Relaxed structures from a DFT study of a single Ru adatom at a B step (with a triangular microfacet), with Mn in every third site of its edge, of Ru(0001)

They can include metastable forms and reference structures, such as a clean host or a free molecule. Learned potentials proposed many of the starting structures, and made any amorphous part.

A clean slab (MnRu107, net moment 1.1 μB), relaxed in r2SCAN+rVV10 with the first 54 atoms held:
108
Lattice="8.0898 0 0 0 19.1606 0 0 0 24.7" pbc="T T F"
Ru 1.348 0.453 2
Ru 4.045 0.453 2
Ru 6.742 0.453 2
Ru 1.348 11.552 2.346
Ru 4.045 11.552 2.346
Ru 6.742 11.552 2.346
Ru 0 2.73 2.518
Ru 2.697 2.73 2.518
Ru 5.393 2.73 2.518
Ru 0 13.829 2.864
Ru 2.697 13.829 2.864
Ru 5.393 13.829 2.864
Ru 1.348 5.007 3.037
Ru 4.045 5.007 3.037
Ru 6.742 5.007 3.037
Ru 1.348 16.106 3.382
Ru 4.045 16.106 3.382
Ru 6.742 16.106 3.382
Ru 0 7.284 3.555
Ru 2.697 7.284 3.555
Ru 5.393 7.284 3.555
Ru 0 18.383 3.901
Ru 2.697 18.383 3.901
Ru 5.393 18.383 3.901
Ru 1.348 9.561 4.074
Ru 4.045 9.561 4.074
Ru 6.742 9.561 4.074
Ru 1.348 1.499 4.419
Ru 4.045 1.499 4.419
Ru 6.742 1.499 4.419
Ru 0 11.838 4.592
Ru 2.697 11.838 4.592
Ru 5.393 11.838 4.592
Ru 0 3.776 4.937
Ru 2.697 3.776 4.937
Ru 5.393 3.776 4.937
Ru 1.348 14.116 5.11
Ru 4.045 14.116 5.11
Ru 6.742 14.116 5.11
Ru 1.348 6.053 5.456
Ru 4.045 6.053 5.456
Ru 6.742 6.053 5.456
Ru 0 16.393 5.629
Ru 2.697 16.393 5.629
Ru 5.393 16.393 5.629
Ru 0 8.33 5.974
Ru 2.697 8.33 5.974
Ru 5.393 8.33 5.974
Ru 1.348 18.67 6.147
Ru 4.045 18.67 6.147
Ru 6.742 18.67 6.147
Ru 1.348 10.608 6.493
Ru 4.045 10.608 6.493
Ru 6.742 10.608 6.493
Ru 2.697 1.807 6.669
Ru 5.394 1.806 6.668
Ru 8.089 1.806 6.668
Ru 2.697 12.892 7.021
Ru 5.399 12.898 7.001
Ru 8.084 12.898 7.001
Ru 1.348 4.068 7.191
Ru 4.045 4.068 7.191
Ru 6.742 4.07 7.192
Ru 1.351 15.185 7.529
Ru 4.042 15.185 7.529
Ru 6.742 15.177 7.537
Ru -0.001 6.347 7.697
Ru 2.697 6.338 7.693
Ru 5.394 6.347 7.697
Ru 2.697 17.443 8.038
Ru 5.395 17.449 8.037
Ru 8.088 17.449 8.037
Ru 1.348 8.622 8.223
Ru 4.045 8.622 8.223
Ru 6.742 8.623 8.217
Ru 1.349 0.561 8.562
Ru 4.044 0.561 8.562
Ru 6.742 0.558 8.559
Ru 0.01 10.887 8.733
Ru 2.697 10.916 8.73
Ru 5.383 10.887 8.733
Ru 0.001 2.875 9.091
Ru 2.697 2.868 9.086
Ru 5.392 2.875 9.091
Ru 1.345 13.215 9.257
Ru 4.048 13.215 9.257
Ru 6.742 13.221 9.292
Ru 1.343 5.13 9.533
Ru 4.05 5.13 9.533
Ru 6.742 5.116 9.53
Ru 2.697 15.44 9.701
Ru 0 15.459 9.708
Ru 5.393 15.459 9.708
Ru 0.012 7.415 10.049
Ru 2.697 7.391 10.038
Ru 5.381 7.415 10.049
Ru 1.349 17.775 10.211
Ru 4.044 17.775 10.211
Ru 6.742 17.769 10.21
Ru 1.335 9.642 10.554
Ru 4.058 9.642 10.554
Ru 6.742 9.677 10.557
Ru 2.697 0.77 10.685
Ru 5.394 0.771 10.683
Ru 8.089 0.771 10.683
Ru 5.446 11.859 11.02
Ru 8.038 11.859 11.02
Mn 2.697 11.946 11.179

A clean slab (MnRu107, net moment 2.8 μB), relaxed in PBEsol with the first 54 atoms held:
108
Lattice="8.0733 0 0 0 19.1215 0 0 0 24.6496" pbc="T T F"
Ru 1.346 0.452 1.996
Ru 4.037 0.452 1.996
Ru 6.728 0.452 1.996
Ru 1.346 11.528 2.341
Ru 4.037 11.528 2.341
Ru 6.728 11.528 2.341
Ru 0 2.725 2.513
Ru 2.691 2.725 2.513
Ru 5.382 2.725 2.513
Ru 0 13.8 2.858
Ru 2.691 13.8 2.858
Ru 5.382 13.8 2.858
Ru 1.346 4.997 3.03
Ru 4.037 4.997 3.03
Ru 6.728 4.997 3.03
Ru 1.346 16.073 3.375
Ru 4.037 16.073 3.375
Ru 6.728 16.073 3.375
Ru 0 7.269 3.548
Ru 2.691 7.269 3.548
Ru 5.382 7.269 3.548
Ru 0 18.345 3.893
Ru 2.691 18.345 3.893
Ru 5.382 18.345 3.893
Ru 1.346 9.542 4.065
Ru 4.037 9.542 4.065
Ru 6.728 9.542 4.065
Ru 1.346 1.496 4.41
Ru 4.037 1.496 4.41
Ru 6.728 1.496 4.41
Ru 0 11.814 4.582
Ru 2.691 11.814 4.582
Ru 5.382 11.814 4.582
Ru 0 3.769 4.927
Ru 2.691 3.769 4.927
Ru 5.382 3.769 4.927
Ru 1.346 14.087 5.1
Ru 4.037 14.087 5.1
Ru 6.728 14.087 5.1
Ru 1.346 6.041 5.445
Ru 4.037 6.041 5.445
Ru 6.728 6.041 5.445
Ru 0 16.359 5.617
Ru 2.691 16.359 5.617
Ru 5.382 16.359 5.617
Ru 0 8.313 5.962
Ru 2.691 8.313 5.962
Ru 5.382 8.313 5.962
Ru 1.346 18.632 6.134
Ru 4.037 18.632 6.134
Ru 6.728 18.632 6.134
Ru 1.346 10.586 6.479
Ru 4.037 10.586 6.479
Ru 6.728 10.586 6.479
Ru -0.001 1.801 6.655
Ru 2.691 1.802 6.656
Ru 5.383 1.801 6.655
Ru 2.691 12.867 7.004
Ru 5.385 12.87 6.989
Ru 8.07 12.87 6.989
Ru 1.345 4.059 7.178
Ru 4.037 4.059 7.178
Ru 6.728 4.062 7.18
Ru 1.348 15.149 7.516
Ru 4.034 15.149 7.516
Ru 6.728 15.143 7.525
Ru 0 6.332 7.682
Ru 2.691 6.326 7.68
Ru 5.382 6.332 7.682
Ru 2.691 17.407 8.021
Ru 5.383 17.409 8.021
Ru 8.072 17.409 8.021
Ru 1.347 8.602 8.21
Ru 4.035 8.602 8.21
Ru 6.728 8.604 8.202
Ru 1.345 0.56 8.544
Ru 4.037 0.56 8.544
Ru 6.728 0.558 8.542
Ru 0.006 10.863 8.714
Ru 2.691 10.888 8.723
Ru 5.376 10.863 8.714
Ru 0.001 2.864 9.077
Ru 2.691 2.859 9.073
Ru 5.381 2.864 9.077
Ru 1.346 13.182 9.256
Ru 4.036 13.182 9.256
Ru 6.728 13.187 9.275
Ru 1.342 5.121 9.517
Ru 4.04 5.121 9.517
Ru 6.728 5.114 9.515
Ru 2.691 15.413 9.687
Ru 5.383 15.424 9.692
Ru 8.072 15.424 9.692
Ru 0.008 7.392 10.03
Ru 2.691 7.374 10.023
Ru 5.374 7.392 10.03
Ru 1.347 17.731 10.189
Ru 4.036 17.731 10.189
Ru 6.728 17.727 10.189
Ru 1.336 9.633 10.535
Ru 4.046 9.633 10.535
Ru 6.728 9.658 10.538
Ru -0.001 0.762 10.66
Ru 2.691 0.762 10.66
Ru 5.383 0.762 10.66
Ru 5.411 11.827 10.997
Ru 8.044 11.827 10.997
Mn 2.691 11.871 11.02

A clean slab (MnRu107, net moment 3.1 μB), relaxed in RPBE with the first 54 atoms held:
108
Lattice="8.2032 0 0 0 19.4292 0 0 0 25.0463" pbc="T T F"
Ru 1.367 0.46 2.028
Ru 4.102 0.46 2.028
Ru 6.836 0.46 2.028
Ru 1.367 11.714 2.379
Ru 4.102 11.714 2.379
Ru 6.836 11.714 2.379
Ru 0 2.769 2.554
Ru 2.734 2.769 2.554
Ru 5.469 2.769 2.554
Ru 0 14.023 2.904
Ru 2.734 14.023 2.904
Ru 5.469 14.023 2.904
Ru 1.367 5.077 3.079
Ru 4.102 5.077 3.079
Ru 6.836 5.077 3.079
Ru 1.367 16.331 3.43
Ru 4.102 16.331 3.43
Ru 6.836 16.331 3.43
Ru 0 7.386 3.605
Ru 2.734 7.386 3.605
Ru 5.469 7.386 3.605
Ru 0 18.64 3.955
Ru 2.734 18.64 3.955
Ru 5.469 18.64 3.955
Ru 1.367 9.695 4.131
Ru 4.102 9.695 4.131
Ru 6.836 9.695 4.131
Ru 1.367 1.52 4.481
Ru 4.102 1.52 4.481
Ru 6.836 1.52 4.481
Ru 0 12.005 4.656
Ru 2.734 12.005 4.656
Ru 5.469 12.005 4.656
Ru 0 3.829 5.007
Ru 2.734 3.829 5.007
Ru 5.469 3.829 5.007
Ru 1.367 14.313 5.182
Ru 4.102 14.313 5.182
Ru 6.836 14.313 5.182
Ru 1.367 6.138 5.532
Ru 4.102 6.138 5.532
Ru 6.836 6.138 5.532
Ru 0 16.622 5.707
Ru 2.734 16.622 5.707
Ru 5.469 16.622 5.707
Ru 0 8.447 6.058
Ru 2.734 8.447 6.058
Ru 5.469 8.447 6.058
Ru 1.367 18.931 6.233
Ru 4.102 18.931 6.233
Ru 6.836 18.931 6.233
Ru 1.367 10.756 6.584
Ru 4.102 10.756 6.584
Ru 6.836 10.756 6.584
Ru 2.734 1.831 6.76
Ru 5.47 1.83 6.76
Ru 8.202 1.83 6.76
Ru 2.734 13.073 7.118
Ru 5.474 13.078 7.097
Ru 8.198 13.078 7.097
Ru 1.367 4.125 7.291
Ru 4.102 4.125 7.291
Ru 6.836 4.128 7.293
Ru 1.37 15.396 7.634
Ru 4.099 15.396 7.634
Ru 6.836 15.388 7.644
Ru -0.001 6.435 7.804
Ru 2.734 6.428 7.801
Ru 5.469 6.435 7.804
Ru 2.734 17.688 8.149
Ru 5.471 17.692 8.148
Ru 8.201 17.692 8.148
Ru 1.368 8.742 8.341
Ru 4.101 8.742 8.341
Ru 6.836 8.743 8.333
Ru 1.368 0.57 8.684
Ru 4.101 0.57 8.684
Ru 6.836 0.568 8.682
Ru 0.009 11.038 8.855
Ru 5.46 11.038 8.855
Ru 2.734 11.066 8.855
Ru 0.001 2.913 9.212
Ru 2.734 2.907 9.207
Ru 5.468 2.913 9.212
Ru 1.365 13.398 9.39
Ru 4.104 13.398 9.39
Ru 6.836 13.401 9.423
Ru 1.362 5.203 9.662
Ru 4.107 5.203 9.662
Ru 6.836 5.192 9.659
Ru -0.001 15.674 9.839
Ru 2.734 15.658 9.833
Ru 5.47 15.674 9.839
Ru 0.011 7.518 10.187
Ru 2.734 7.494 10.177
Ru 5.458 7.518 10.187
Ru 1.368 18.02 10.349
Ru 4.101 18.02 10.349
Ru 6.836 18.015 10.349
Ru 1.355 9.78 10.701
Ru 4.114 9.78 10.701
Ru 6.836 9.814 10.704
Ru -0.001 0.77 10.835
Ru 2.734 0.77 10.835
Ru 5.47 0.77 10.835
Ru 5.513 12.02 11.174
Ru 8.159 12.02 11.174
Mn 2.734 12.094 11.268
